Relaxed structures: P21/m MoTe2(001) on P63/mmc GaS(0001)

1 cell of MoTe2(001) on 2 of GaS(0001), with [010] along [11-20]; the film is strained by +2.3% and −2.1% in the plane and +0.0% along its normal. The learned potential PET-MAD placed the film on the substrate, for up to three pairs of terminations. DFT then relaxed up to 6 Å on each side of the interface, with the rest of the substrate held and the rest of the film rigid, and the same atoms of each slab alone.

The interface (12 Ga, 4 Mo, 12 S and 8 Te atoms), relaxed in r2SCAN+rVV10:
36
Lattice="3.5784 0 0 0 6.198 0 0 0 48" pbc="T T F"
S 0 2.069 6.899
S 1.789 5.168 6.899
Ga 1.789 1.036 7.979
Ga 0 4.135 7.979
Ga 1.791 1.032 10.425
Ga 0.002 4.131 10.425
S 0 2.066 11.501
S 1.789 5.165 11.501
S 1.789 1.033 14.652
S 0 4.132 14.652
Ga 0 2.066 15.726
Ga 1.789 5.165 15.726
Ga 0 2.066 18.163
Ga 1.789 5.165 18.163
S 1.789 1.033 19.237
S 0 4.132 19.237
S 0 2.066 22.388
S 1.789 5.165 22.388
Ga 1.789 1.034 23.458
Ga 0 4.13 23.457
Ga 1.792 1.032 25.892
Ga 0.003 4.121 25.89
S 0.003 2.056 26.971
S 1.793 5.161 26.954
Te 0.028 4.146 30.145
Te 1.818 1.088 30.708
Mo 1.817 3.541 32.073
Mo 0.029 5.77 32.294
Te 0.029 2.025 33.631
Te 1.819 5.164 34.232
Te 1.815 2.267 37.203
Te 0.033 5.34 37.8
Mo 0.028 2.891 39.144
Mo 1.824 0.655 39.354
Te 1.824 4.396 40.734
Te 0.038 1.271 41.301

The strained slab of P21/m MoTe2(001) alone (4 Mo and 8 Te atoms), relaxed in r2SCAN+rVV10:
12
Lattice="3.5784 0 0 0 6.198 0 0 0 24" pbc="T T F"
Te 0.045 4.174 6.407
Te 1.834 1.116 6.987
Mo 1.834 3.571 8.341
Mo 0.045 5.796 8.565
Te 0.045 2.055 9.897
Te 1.834 5.193 10.503
Te 1.833 2.357 13.401
Te 0.05 5.43 13.999
Mo 0.045 2.98 15.342
Mo 1.841 0.745 15.552
Te 1.841 4.486 16.933
Te 0.056 1.361 17.499

The interface (12 Ga, 4 Mo, 12 S and 8 Te atoms), relaxed in r2SCAN+rVV10:
36
Lattice="3.5784 0 0 0 6.198 0 0 0 48" pbc="T T F"
S 0 2.069 6.899
S 1.789 5.168 6.899
Ga 1.789 1.036 7.98
Ga 0 4.135 7.98
Ga 1.791 1.032 10.425
Ga 0.002 4.131 10.425
S 0 2.066 11.502
S 1.789 5.165 11.502
S 1.789 1.033 14.653
S 0 4.132 14.653
Ga 0 2.066 15.726
Ga 1.789 5.165 15.726
Ga 0 2.066 18.164
Ga 1.789 5.165 18.164
S 1.789 1.033 19.237
S 0 4.132 19.237
S 0 2.066 22.388
S 1.789 5.165 22.388
Ga 1.789 1.031 23.457
Ga 0 4.133 23.457
Ga 1.789 1.024 25.89
Ga 0 4.132 25.892
S 0 2.065 26.955
S 1.789 5.157 26.971
Te 1.794 1.058 30.144
Te 0.005 4.199 30.707
Mo 0.005 0.453 32.073
Mo 1.794 2.683 32.292
Te 1.794 5.135 33.632
Te 0.005 2.077 34.231
Te 0.007 5.375 37.207
Te 1.79 2.238 37.804
Mo 1.794 5.988 39.154
Mo 0.009 3.752 39.359
Te 0.007 1.303 40.742
Te 1.797 4.371 41.307

The strained slab of P21/m MoTe2(001) alone (4 Mo and 8 Te atoms), relaxed in r2SCAN+rVV10:
12
Lattice="3.5784 0 0 0 6.198 0 0 0 25.6" pbc="T T F"
Te 1.797 1.053 7.202
Te 0.008 4.194 7.781
Mo 0.008 0.451 9.136
Mo 1.798 2.677 9.359
Te 1.798 5.133 10.693
Te 0.008 2.075 11.297
Te 0.013 5.476 14.201
Te 1.796 2.339 14.798
Mo 1.8 6.089 16.149
Mo 0.015 3.853 16.354
Te 0.013 1.404 17.737
Te 1.803 4.472 18.301
